Relaxed structures: F-43m InP(110) on F-43m InSb(110)

4 cells of InP(110) on 3 of InSb(110), with [1-10] along [1-1-2]; the film is strained by −4.0% and −4.0% in the plane and +3.4% along its normal. The learned potential PET-MAD placed the film on the substrate, for up to three pairs of terminations. DFT then relaxed up to 6 Å on each side of the interface, with the rest of the substrate held and the rest of the film rigid, and the same atoms of each slab alone.

The strained slab of F-43m InP(110) alone (44 In and 44 P atoms), relaxed in r2SCAN+rVV10:
88
Lattice="4.6157 6.5275 0 -9.2313 6.5275 0 0 0 35.84" pbc="T T F"
P -1.73 2.26 6.897
P -6.345 5.524 6.897
P 0.578 5.524 6.897
P -4.038 8.788 6.897
In 0.48 3.146 7.583
In -4.136 6.41 7.583
In 2.788 6.41 7.583
In -1.828 9.673 7.583
In -2.631 2.897 9.214
In -7.247 6.16 9.214
In -0.324 6.161 9.214
In -4.939 9.424 9.214
P -2.706 5.398 9.361
P -7.322 8.661 9.361
P -0.399 8.661 9.361
P -5.014 11.925 9.361
P -1.583 2.154 11.435
P -6.198 5.418 11.435
P 0.725 5.418 11.435
P -3.891 8.681 11.435
In 0.799 2.917 11.501
In -3.817 6.181 11.501
In 3.107 6.181 11.501
In -1.509 9.445 11.501
In -2.643 2.901 13.619
P -2.709 5.397 13.619
In -7.259 6.165 13.619
In -0.335 6.165 13.619
P -7.324 8.66 13.619
P -0.401 8.66 13.619
In -4.951 9.428 13.619
P -5.017 11.924 13.619
P -1.555 2.133 15.769
In 0.819 2.901 15.769
P -6.171 5.397 15.769
P 0.753 5.397 15.769
In -3.797 6.165 15.769
In 3.127 6.165 15.769
P -3.863 8.66 15.769
In -1.489 9.428 15.769
In -2.643 2.901 17.92
P -2.709 5.397 17.92
In -7.259 6.165 17.92
In -0.335 6.165 17.92
P -7.324 8.66 17.92
P -0.401 8.66 17.92
In -4.951 9.428 17.92
P -5.017 11.924 17.92
P -1.555 2.133 20.071
In 0.819 2.901 20.071
P -6.171 5.397 20.071
P 0.753 5.397 20.071
In -3.797 6.165 20.071
In 3.127 6.165 20.071
P -3.863 8.66 20.071
In -1.489 9.428 20.071
In -2.643 2.901 22.222
P -2.709 5.397 22.222
In -7.259 6.165 22.222
In -0.335 6.165 22.222
P -7.324 8.66 22.222
P -0.401 8.66 22.222
In -4.951 9.428 22.222
P -5.017 11.924 22.222
In 0.8 2.916 24.335
In -3.816 6.18 24.335
In 3.108 6.18 24.335
In -1.508 9.444 24.335
P -1.58 2.151 24.394
P -6.196 5.415 24.394
P 0.728 5.415 24.394
P -3.888 8.679 24.394
P -2.709 5.401 26.476
P -7.324 8.665 26.476
P -0.401 8.665 26.476
P -5.016 11.928 26.476
In -2.64 2.904 26.605
In -7.256 6.167 26.605
In -0.332 6.167 26.605
In -4.948 9.431 26.605
In 0.481 3.146 28.245
In -4.135 6.409 28.245
In 2.789 6.409 28.245
In -1.827 9.673 28.245
P -1.724 2.258 28.925
P -6.34 5.522 28.925
P 0.584 5.522 28.925
P -4.032 8.786 28.925
